Relaxed crystal structures

AgHgSeF (Pmma), relaxed in r2SCAN:
{"group": "Pmma", "cell": {"a": 6.333, "b": 4.356, "c": 6.267}, "sites": [["Ag", "2e", 0.25, 0, 0.4739], ["Hg", "2b", 0, 0.5, 0], ["Se", "2f", 0.25, 0.5, 0.6897], ["F", "2e", 0.25, 0, 0.126]]}

AgHgTeF (Pmma), relaxed in r2SCAN:
{"group": "Pmma", "cell": {"a": 6.562, "b": 4.524, "c": 6.524}, "sites": [["Ag", "2e", 0.25, 0, 0.4487], ["Hg", "2b", 0, 0.5, 0], ["Te", "2f", 0.25, 0.5, 0.6761], ["F", "2e", 0.25, 0, 0.1168]]}

AgCdSeF (Pmma), relaxed in r2SCAN:
{"group": "Pmma", "cell": {"a": 6.069, "b": 4.043, "c": 6.64}, "sites": [["Ag", "2e", 0.25, 0, 0.4496], ["Cd", "2b", 0, 0.5, 0], ["Se", "2f", 0.25, 0.5, 0.6904], ["F", "2e", 0.25, 0, 0.1072]]}

HgAuSeF (Pmma), relaxed in r2SCAN:
{"group": "Pmma", "cell": {"a": 6.34, "b": 4.415, "c": 6.074}, "sites": [["Au", "2e", 0.25, 0, 0.4956], ["Hg", "2b", 0, 0.5, 0], ["Se", "2f", 0.25, 0.5, 0.6773], ["F", "2e", 0.25, 0, 0.1208]]}

HgAuSeF (P21/m), relaxed in r2SCAN:
{"group": "P2_1/m", "cell": {"a": 4.61, "b": 7.107, "c": 5.594, "beta": 91.22}, "sites": [["Hg", "2a", 0, 0, 0], ["Au", "2e", 0.2556, 0.25, 0.4215], ["Se", "2e", 0.875, 0.25, 0.6955], ["F", "2e", 0.5517, 0.25, 0.1552]]}

AgHgSF (Pmma), relaxed in r2SCAN:
{"group": "Pmma", "cell": {"a": 6.296, "b": 4.276, "c": 6.018}, "sites": [["Ag", "2e", 0.25, 0, 0.503], ["Hg", "2b", 0, 0.5, 0], ["S", "2f", 0.25, 0.5, 0.7015], ["F", "2e", 0.25, 0, 0.1373]]}

HgAuTeF (P21/m), relaxed in r2SCAN:
{"group": "P2_1/m", "cell": {"a": 4.753, "b": 7.405, "c": 5.75, "beta": 90.74}, "sites": [["Hg", "2a", 0, 0, 0], ["Au", "2e", 0.2297, 0.25, 0.3976], ["Te", "2e", 0.8344, 0.25, 0.6846], ["F", "2e", 0.5305, 0.25, 0.1419]]}
